Relaxed structures from a DFT study of the (201) twin boundary in MnP-type NiSi

They can include metastable forms and reference structures, such as a clean host or a free molecule. Learned potentials proposed many of the starting structures, and made any amorphous part.

One form of the boundary (44 Ni and 44 Si atoms), relaxed in r2SCAN:
88
Lattice="3.3447 0 0 0 12.2546 0 0 0 25.6752" pbc="T T T"
Si 2.508 1.609 -0.002
Ni 2.508 4.001 0.144
Ni 0.836 5.981 1.015
Ni 0.836 0.393 1.198
Si 0.836 8.342 1.217
Si 2.508 11.074 1.653
Si 0.836 3.876 1.815
Ni 2.508 2.321 2.111
Si 2.508 6.75 2.492
Ni 2.508 9.038 2.684
Si 0.836 1.085 3.286
Ni 0.836 10.941 3.352
Ni 0.836 5.479 3.571
Si 2.508 3.945 3.841
Ni 2.508 1.852 4.606
Si 0.836 9.028 4.701
Si 2.508 11.827 4.674
Ni 2.508 7.361 4.761
Ni 0.836 3.605 5.408
Si 0.836 5.818 5.803
Si 0.836 1.232 5.999
Ni 0.836 11.013 6.003
Ni 2.508 9.202 6.709
Si 2.508 7.011 7.052
Ni 2.508 2.466 7.183
Si 0.836 4 7.595
Si 2.508 11.246 7.699
Ni 0.836 0.554 8.1
Si 0.836 8.578 8.2
Ni 0.836 6.146 8.362
Ni 2.508 4.203 9.201
Si 2.508 1.805 9.29
Ni 2.508 9.683 9.468
Si 0.836 11.223 9.781
Si 2.508 6.271 10.103
Ni 0.836 7.815 10.388
Si 0.836 3.416 10.596
Ni 0.836 1.069 10.68
Ni 2.508 11.394 11.472
Si 2.508 9.019 11.607
Ni 2.508 4.612 11.82
Si 0.836 6.163 12.149
Si 2.508 1.235 12.39
Ni 0.836 2.769 12.754
Si 0.836 10.646 12.836
Ni 0.836 8.253 12.982
Ni 2.508 6.273 13.852
Ni 2.508 11.861 14.036
Si 2.508 3.913 14.055
Si 0.836 1.181 14.491
Si 2.508 8.379 14.653
Ni 0.836 9.934 14.948
Si 0.836 5.505 15.33
Ni 0.836 3.217 15.522
Si 2.508 11.169 16.124
Ni 2.508 1.314 16.189
Ni 2.508 6.776 16.409
Si 0.836 8.309 16.678
Ni 0.836 10.403 17.444
Si 0.836 0.427 17.511
Si 2.508 3.226 17.538
Ni 0.836 4.894 17.599
Ni 2.508 8.649 18.246
Si 2.508 6.437 18.641
Ni 2.508 1.242 18.841
Si 2.508 11.023 18.836
Ni 0.836 3.053 19.546
Si 0.836 5.244 19.889
Ni 0.836 9.788 20.02
Si 2.508 8.255 20.432
Si 0.836 1.008 20.537
Ni 2.508 11.701 20.938
Si 2.508 3.677 21.038
Ni 2.508 6.108 21.2
Ni 0.836 8.052 22.038
Si 0.836 10.45 22.127
Ni 0.836 2.572 22.306
Si 2.508 1.032 22.619
Si 0.836 5.983 22.941
Ni 2.508 4.439 23.225
Si 2.508 8.838 23.434
Ni 2.508 11.186 23.517
Ni 0.836 0.86 24.31
Si 0.836 3.235 24.445
Ni 0.836 7.643 24.658
Si 2.508 6.091 24.987
Si 0.836 11.02 25.227
Ni 2.508 9.485 25.592

One form of the boundary (48 Ni and 48 Si atoms), relaxed in r2SCAN:
96
Lattice="3.3447 0 0 0 12.2546 0 0 0 28.1844" pbc="T T T"
Ni 1.672 1.621 0.445
Si 1.672 3.952 0.5
Ni 1.672 8.39 0.644
Si 0 6.839 0.926
Si 1.672 11.841 1.415
Ni 0 10.268 1.671
Ni 0 4.754 1.839
Si 0 2.361 1.881
Ni 1.672 6.687 2.593
Si 1.672 9.042 2.82
Ni 1.672 1.145 3.181
Si 1.672 4.57 3.368
Si 0 11.849 3.486
Si 0 7.39 3.953
Ni 0 2.955 4.06
Ni 0 9.742 4.264
Ni 1.672 6.175 5.168
Ni 1.672 11.789 5.275
Si 1.672 3.9 5.523
Si 0 1.138 5.572
Si 1.672 9.457 5.887
Ni 0 7.934 6.099
Si 0 5.592 6.607
Ni 0 3.089 6.753
Ni 1.672 1.192 7.419
Si 1.672 11.13 7.641
Ni 1.672 6.86 7.797
Si 0 8.465 8.234
Si 1.672 3.272 8.427
Ni 0 4.866 8.738
Si 0 0.512 8.858
Ni 0 10.484 9.128
Si 1.672 6.143 9.899
Ni 1.672 8.539 9.866
Ni 1.672 1.699 10.144
Si 0 3.253 10.47
Si 1.672 10.61 10.8
Ni 0 12.142 11.102
Si 0 7.734 11.22
Ni 0 5.373 11.314
Ni 1.672 3.406 12.167
Si 1.672 1.054 12.327
Ni 1.672 8.948 12.44
Si 0 10.496 12.826
Si 1.672 5.507 13.007
Ni 0 7.066 13.368
Si 0 2.652 13.584
Ni 0 0.303 13.742
Ni 1.672 10.633 14.537
Si 1.672 8.303 14.592
Ni 1.672 3.865 14.737
Si 0 5.415 15.018
Si 1.672 0.413 15.507
Ni 0 1.986 15.763
Ni 0 7.501 15.931
Si 0 9.894 15.973
Ni 1.672 5.568 16.686
Si 1.672 3.213 16.912
Ni 1.672 11.11 17.274
Si 1.672 7.684 17.461
Si 0 0.405 17.578
Si 0 4.865 18.045
Ni 0 9.299 18.152
Ni 0 2.512 18.356
Ni 1.672 6.08 19.26
Ni 1.672 0.465 19.368
Si 1.672 8.355 19.615
Si 0 11.117 19.664
Si 1.672 2.797 19.979
Ni 0 4.321 20.191
Si 0 6.663 20.699
Ni 0 9.165 20.845
Ni 1.672 11.063 21.511
Si 1.672 1.124 21.733
Ni 1.672 5.395 21.889
Si 0 3.79 22.326
Si 1.672 8.983 22.519
Ni 0 7.388 22.83
Si 0 11.743 22.95
Ni 0 1.77 23.22
Ni 1.672 3.715 23.958
Si 1.672 6.111 23.991
Ni 1.672 10.556 24.236
Si 0 9.002 24.562
Si 1.672 1.645 24.892
Ni 0 0.113 25.194
Si 0 4.521 25.312
Ni 0 6.881 25.406
Ni 1.672 8.849 26.26
Si 1.672 11.201 26.419
Ni 1.672 3.306 26.532
Si 0 1.758 26.918
Si 1.672 6.747 27.099
Ni 0 5.189 27.46
Si 0 9.602 27.676
Ni 0 11.952 27.834

One form of the boundary (48 Ni and 48 Si atoms), relaxed in r2SCAN:
96
Lattice="3.3447 0 0 0 12.2546 0 0 0 27.8039" pbc="T T T"
Ni 1.672 6.552 0.324
Si 1.672 8.936 0.507
Ni 1.672 1.046 0.766
Si 0 11.766 1.072
Si 1.672 4.458 1.288
Ni 0 2.914 1.679
Si 0 7.322 1.676
Ni 0 9.663 1.947
Ni 1.672 6.121 2.828
Ni 1.672 11.561 2.797
Si 1.672 1.759 2.91
Si 0 4.677 3.403
Si 1.672 9.385 3.663
Ni 0 7.817 3.875
Ni 0 2.63 4.229
Si 0 11.713 4.331
Si 1.672 6.419 4.984
Ni 1.672 0.887 5.085
Si 0 9.172 5.728
Ni 1.672 10.732 5.701
Si 1.672 3.045 5.858
Ni 0 4.605 5.885
Ni 0 7.014 6.501
Si 0 0.292 6.602
Si 1.672 5.586 7.254
Ni 1.672 8.757 7.356
Ni 1.672 1.69 7.71
Si 0 3.258 7.922
Si 1.672 10.804 8.183
Si 0 7.886 8.675
Ni 0 5.433 8.788
Ni 0 12.248 8.757
Ni 1.672 3.536 9.639
Si 1.672 1.195 9.909
Ni 1.672 9.041 9.907
Si 0 10.585 10.297
Si 1.672 5.638 10.514
Ni 0 7.173 10.819
Si 0 2.808 11.078
Ni 0 0.424 11.261
Ni 1.672 10.735 11.989
Si 1.672 8.384 12.083
Ni 1.672 4.012 12.244
Si 0 5.583 12.552
Si 1.672 0.544 12.935
Ni 0 2.116 13.243
Si 0 9.998 13.405
Ni 0 7.647 13.498
Ni 1.672 5.703 14.226
Si 1.672 3.319 14.409
Ni 1.672 11.209 14.668
Si 0 0.489 14.974
Si 1.672 7.796 15.19
Si 0 4.932 15.578
Ni 0 9.341 15.581
Ni 0 2.591 15.849
Ni 1.672 0.694 16.699
Ni 1.672 6.134 16.73
Si 1.672 10.495 16.812
Si 0 7.578 17.304
Si 1.672 2.87 17.565
Ni 0 4.438 17.777
Ni 0 9.625 18.131
Si 0 0.542 18.233
Si 1.672 5.836 18.886
Ni 1.672 11.368 18.987
Ni 1.672 1.523 19.603
Si 0 3.082 19.629
Ni 0 7.65 19.787
Si 1.672 9.209 19.76
Ni 0 5.24 20.403
Si 0 11.963 20.504
Si 1.672 6.669 21.156
Ni 1.672 3.497 21.258
Ni 1.672 10.565 21.612
Si 0 8.997 21.824
Si 1.672 1.45 22.085
Si 0 4.368 22.577
Ni 0 0.007 22.659
Ni 0 6.821 22.69
Ni 1.672 8.719 23.541
Ni 1.672 3.214 23.809
Si 1.672 11.06 23.811
Si 0 1.669 24.199
Si 1.672 6.616 24.416
Ni 0 5.082 24.721
Si 0 9.446 24.98
Ni 0 11.83 25.163
Ni 1.672 1.52 25.891
Si 1.672 3.871 25.985
Ni 1.672 8.243 26.146
Si 0 6.672 26.454
Si 1.672 11.71 26.837
Ni 0 10.139 27.145
Si 0 2.256 27.307
Ni 0 4.608 27.4

One form of the boundary (98 Ni and 98 Si atoms), relaxed in r2SCAN:
196
Lattice="6.6893 0 0 3.3447 12.2546 0 0 0 28.6616" pbc="T T T"
Ni 1.676 3.993 0.384
Ni 5.026 3.997 0.366
Si 8.367 6.347 0.527
Si 5.023 6.353 0.507
Ni 5.022 10.737 0.644
Ni 8.368 10.738 0.641
Si 3.352 9.186 1.002
Si 6.692 9.186 0.997
Si 1.68 1.896 1.248
Si 5.022 1.923 1.274
Ni 3.355 0.352 1.59
Ni 6.691 0.354 1.596
Si 3.364 4.747 1.787
Si 6.684 4.748 1.789
Ni 3.354 7.114 1.915
Ni 6.69 7.115 1.912
Ni 5.026 9.047 2.719
Ni 8.361 9.049 2.693
Si 5.025 11.404 2.803
Si 8.363 11.396 2.802
Ni 1.684 3.518 2.942
Ni 5.025 3.545 3.027
Si 3.362 1.987 3.284
Si 6.693 2.001 3.308
Si 5.026 6.982 3.639
Si 8.362 6.975 3.618
Ni 3.368 5.424 3.947
Ni 6.679 5.414 3.952
Si 3.346 9.792 4.1
Si 6.695 9.813 4.1
Ni 3.345 12.181 4.17
Ni 6.697 12.17 4.19
Ni 1.7 1.816 5.014
Ni 5.011 1.861 5.028
Si 1.668 4.096 5.08
Si 5.048 4.221 5.27
Ni 5.027 8.571 5.406
Ni 8.358 8.605 5.357
Si 3.332 7.101 5.627
Si 6.706 7.078 5.646
Si 4.969 11.904 5.757
Si 8.419 11.952 5.769
Ni 3.324 10.38 6.243
Ni 6.716 10.387 6.229
Si 6.678 2.599 6.496
Si 3.415 2.788 6.476
Ni 3.202 5.014 6.453
Ni 6.836 4.969 6.466
Ni 3.326 0.689 6.942
Ni 8.359 6.849 7.375
Si 8.351 9.049 7.642
Si 5.02 8.848 7.691
Ni 5.033 11.173 7.862
Ni 8.344 11.277 7.893
Ni 5 4.335 8.012
Si 1.668 4.388 8.068
Si 3.58 6.082 8.401
Si 6.448 6.066 8.391
Si 1.654 0.992 8.601
Si 4.992 1.102 8.636
Ni 6.732 2.569 8.819
Ni 3.264 2.604 8.852
Si 3.344 10.409 9.063
Si 6.687 10.377 9.096
Ni 3.295 8.101 9.235
Ni 6.731 8.078 9.249
Ni 1.668 6.067 9.961
Ni 5.014 6.151 10.137
Si 5.008 3.75 10.151
Si 1.67 3.747 10.306
Ni 5.005 11.636 10.341
Ni 8.359 11.67 10.349
Si 3.324 0.956 10.642
Si 6.692 0.951 10.636
Si 5.011 8.239 10.957
Si 8.36 8.164 10.972
Ni 3.323 9.749 11.263
Ni 6.702 9.742 11.28
Si 3.327 5.372 11.464
Si 6.698 5.372 11.462
Ni 3.366 3.011 11.59
Ni 6.656 3.006 11.572
Ni 1.667 1.08 12.357
Ni 5.008 1.082 12.354
Si 5.009 10.957 12.481
Si 8.358 10.969 12.489
Ni 5.011 6.58 12.674
Ni 8.357 6.566 12.68
Si 3.331 8.129 13.001
Si 6.692 8.124 13.008
Si 1.664 3.146 13.284
Si 5.015 3.157 13.291
Ni 3.332 4.703 13.63
Ni 6.691 4.704 13.628
Si 3.337 0.313 13.756
Si 6.684 0.315 13.759
Ni 3.344 10.211 13.893
Ni 6.678 10.209 13.887
Ni 5.008 8.258 14.697
Ni 8.358 8.262 14.715
Si 5.011 5.902 14.838
Si 1.667 5.908 14.857
Ni 1.666 1.516 14.972
Ni 5.012 1.517 14.975
Si 3.342 3.068 15.328
Si 6.682 3.069 15.333
Si 5.012 10.331 15.605
Si 8.354 10.359 15.579
Ni 3.343 11.901 15.927
Ni 6.679 11.903 15.921
Si 3.35 7.507 16.12
Si 6.669 7.507 16.118
Ni 3.344 5.14 16.243
Ni 6.68 5.141 16.246
Ni 1.673 3.206 17.024
Si 1.671 0.859 17.133
Si 5.009 0.85 17.134
Ni 5.008 3.208 17.05
Ni 8.35 8.736 17.273
Ni 5.009 8.709 17.358
Si 3.341 10.254 17.639
Si 6.672 10.267 17.615
Si 1.672 5.28 17.949
Si 5.007 5.272 17.97
Ni 3.355 6.84 18.283
Ni 6.666 6.83 18.278
Si 3.339 2.442 18.431
Si 6.688 2.463 18.431
Ni 3.337 0.085 18.52
Ni 6.689 0.073 18.501
Ni 8.334 10.439 19.345
Si 8.366 8.158 19.411
Ni 5.023 10.393 19.359
Si 4.986 8.034 19.601
Ni 1.676 3.649 19.688
Ni 5.007 3.683 19.737
Si 3.328 5.177 19.977
Si 6.702 5.153 19.958
Si 1.615 0.302 20.1
Si 5.065 0.35 20.088
Ni 3.317 1.867 20.559
Ni 6.71 1.874 20.574
Ni 6.832 7.24 20.784
Ni 3.198 7.285 20.797
Si 6.619 9.466 20.806
Si 3.356 9.656 20.827
Ni 6.708 11.565 21.273
Ni 1.675 5.405 21.706
Si 1.683 3.205 21.973
Si 5.014 3.407 22.022
Ni 1.69 0.978 22.224
Ni 5.001 1.081 22.193
Ni 5.034 7.919 22.342
Si 8.366 7.867 22.399
Si 3.586 6.188 22.722
Si 6.454 6.173 22.731
Si 8.38 11.263 22.932
Si 5.042 11.152 22.967
Ni 3.301 9.685 23.15
Ni 6.77 9.65 23.183
Si 6.69 1.846 23.393
Si 3.347 1.877 23.427
Ni 3.303 4.176 23.58
Ni 6.739 4.154 23.566
Ni 8.366 6.187 24.292
Ni 5.02 6.104 24.468
Si 5.026 8.504 24.482
Si 8.364 8.507 24.636
Ni 1.675 0.585 24.68
Ni 5.029 0.619 24.672
Si 3.342 11.304 24.967
Si 6.71 11.299 24.973
Si 5.023 4.016 25.287
Si 1.674 4.09 25.303
Ni 3.332 2.513 25.611
Ni 6.711 2.505 25.594
Si 3.336 6.883 25.793
Si 6.707 6.883 25.794
Ni 3.377 9.248 25.903
Ni 6.668 9.243 25.921
Ni 5.025 11.173 26.685
Ni 8.367 11.174 26.688
Si 1.676 1.286 26.82
Si 5.025 1.298 26.811
Ni 1.677 5.689 27.011
Ni 5.023 5.675 27.005
Si 3.342 4.131 27.339
Si 6.703 4.125 27.332
Si 5.019 9.097 27.622
Si 8.37 9.109 27.615
Ni 3.343 7.55 27.959
Ni 6.702 7.551 27.961
Si 3.35 11.94 28.09
Si 6.697 11.942 28.087
Ni 3.356 2.046 28.218
Ni 6.69 2.043 28.224

The cleaved cell (44 Ni and 44 Si atoms, net moment 0.6 μB), relaxed in r2SCAN:
88
Lattice="3.3447 0 0 0 12.2546 0 0 0 38.6752" pbc="T T F"
Si 2.508 6.94 7.01
Ni 2.508 9.216 6.97
Ni 2.508 2.496 7.247
Si 0.836 3.951 7.483
Si 2.508 11.413 7.587
Ni 0.836 0.662 8.084
Si 0.836 8.475 8.204
Ni 0.836 6.065 8.368
Ni 2.508 4.196 9.226
Si 2.508 1.814 9.309
Ni 2.508 9.73 9.449
Si 0.836 11.301 9.668
Si 2.508 6.251 10.101
Ni 0.836 7.807 10.403
Si 0.836 3.428 10.593
Ni 0.836 1.09 10.726
Ni 2.508 11.412 11.433
Si 2.508 9.043 11.57
Ni 2.508 4.616 11.847
Si 0.836 6.168 12.145
Si 2.508 1.244 12.39
Ni 0.836 2.781 12.773
Si 0.836 10.661 12.803
Ni 0.836 8.269 12.975
Ni 2.508 6.282 13.856
Ni 2.508 11.866 14.027
Si 2.508 3.924 14.057
Si 0.836 1.181 14.48
Si 2.508 8.393 14.633
Ni 0.836 9.945 14.932
Si 0.836 5.512 15.329
Ni 0.836 3.215 15.519
Si 2.508 11.17 16.113
Ni 2.508 1.311 16.176
Ni 2.508 6.789 16.4
Si 0.836 8.317 16.661
Ni 0.836 10.408 17.434
Si 0.836 0.434 17.501
Si 2.508 3.225 17.519
Ni 0.836 4.892 17.589
Ni 2.508 8.656 18.231
Si 2.508 6.441 18.622
Ni 2.508 1.241 18.838
Si 2.508 11.029 18.825
Ni 0.836 3.05 19.545
Si 0.836 5.246 19.869
Ni 0.836 9.795 20.007
Si 2.508 8.264 20.418
Si 0.836 1.005 20.535
Ni 2.508 11.705 20.931
Si 2.508 3.68 21.021
Ni 2.508 6.112 21.171
Ni 0.836 8.051 22.013
Si 0.836 10.449 22.121
Ni 0.836 2.576 22.291
Si 2.508 1.036 22.626
Si 0.836 5.973 22.901
Ni 2.508 4.433 23.197
Si 2.508 8.834 23.415
Ni 2.508 11.19 23.517
Ni 0.836 0.87 24.316
Si 0.836 3.242 24.438
Ni 0.836 7.629 24.614
Si 2.508 6.067 24.936
Si 0.836 11.043 25.219
Ni 2.508 9.491 25.575
Si 2.508 1.626 25.696
Ni 2.508 3.99 25.823
Ni 0.836 5.953 26.615
Si 0.836 8.315 26.811
Ni 0.836 0.415 26.901
Si 2.508 11.109 27.295
Si 0.836 3.866 27.503
Ni 2.508 2.328 27.837
Si 2.508 6.721 28.05
Ni 2.508 9.038 28.225
Ni 0.836 10.974 28.945
Si 0.836 1.103 29.026
Ni 0.836 5.482 29.162
Si 2.508 3.977 29.62
Si 0.836 8.941 30.122
Ni 2.508 7.307 30.209
Ni 2.508 1.859 30.382
Si 2.508 11.781 30.405
Ni 0.836 3.623 31.116
Si 0.836 5.992 31.362
Ni 0.836 10.9 31.495
Si 0.836 1.075 31.706

The cleaved cell (44 Ni and 44 Si atoms), relaxed in r2SCAN:
88
Lattice="3.3447 0 0 0 12.2546 0 0 0 38.6752" pbc="T T F"
Ni 2.508 7.37 6.678
Si 0.836 9.034 6.845
Ni 0.836 3.435 7.127
Si 0.836 5.735 7.189
Si 0.836 1.182 7.494
Ni 0.836 11.14 7.778
Ni 2.508 9.244 8.519
Ni 2.508 2.403 8.755
Si 2.508 6.953 8.779
Si 0.836 3.999 9.18
Si 2.508 11.362 9.312
Ni 0.836 0.626 9.738
Si 0.836 8.527 9.922
Ni 0.836 6.108 10.034
Ni 2.508 4.226 10.817
Si 2.508 1.864 10.911
Ni 2.508 9.723 11.101
Si 0.836 11.273 11.402
Si 2.508 6.27 11.782
Ni 0.836 7.821 12.08
Si 0.836 3.459 12.23
Ni 0.836 1.109 12.304
Ni 2.508 11.422 13.089
Si 2.508 9.045 13.244
Ni 2.508 4.625 13.482
Si 0.836 6.174 13.821
Si 2.508 1.261 14.009
Ni 0.836 2.792 14.389
Si 0.836 10.673 14.461
Ni 0.836 8.281 14.635
Ni 2.508 6.291 15.515
Si 2.508 3.925 15.698
Ni 2.508 11.885 15.664
Si 0.836 1.198 16.115
Si 2.508 8.403 16.288
Ni 0.836 9.952 16.577
Si 0.836 5.519 16.978
Ni 0.836 3.229 17.157
Ni 2.508 1.33 17.818
Si 2.508 11.192 17.754
Ni 2.508 6.799 18.046
Si 0.836 8.328 18.315
Si 0.836 0.447 19.145
Ni 0.836 10.421 19.069
Si 2.508 3.234 19.184
Ni 0.836 4.905 19.24
Ni 2.508 8.666 19.875
Si 2.508 6.449 20.275
Ni 2.508 1.252 20.478
Si 2.508 11.04 20.463
Ni 0.836 3.059 21.193
Si 0.836 5.252 21.53
Ni 0.836 9.8 21.64
Si 2.508 8.269 22.062
Si 0.836 1.018 22.179
Ni 2.508 11.713 22.565
Si 2.508 3.689 22.685
Ni 2.508 6.121 22.826
Ni 0.836 8.051 23.653
Si 0.836 10.455 23.752
Ni 0.836 2.586 23.947
Si 2.508 1.045 24.256
Si 0.836 5.988 24.579
Ni 2.508 4.444 24.869
Si 2.508 8.835 25.046
Ni 2.508 11.199 25.136
Ni 0.836 0.878 25.938
Si 0.836 3.244 26.104
Ni 0.836 7.64 26.281
Si 2.508 6.081 26.634
Si 0.836 11.048 26.846
Ni 2.508 9.503 27.172
Si 2.508 1.629 27.334
Ni 2.508 3.983 27.485
Ni 0.836 5.935 28.297
Ni 0.836 0.437 28.533
Si 0.836 8.284 28.524
Si 2.508 11.124 28.869
Si 0.836 3.835 29.226
Ni 2.508 2.278 29.475
Si 2.508 6.752 29.848
Ni 2.508 9.062 29.775
Ni 0.836 10.926 30.506
Si 0.836 1.026 30.747
Ni 0.836 5.381 30.823
Si 2.508 3.863 31.289
Si 2.508 11.646 31.831
Ni 2.508 1.698 31.997
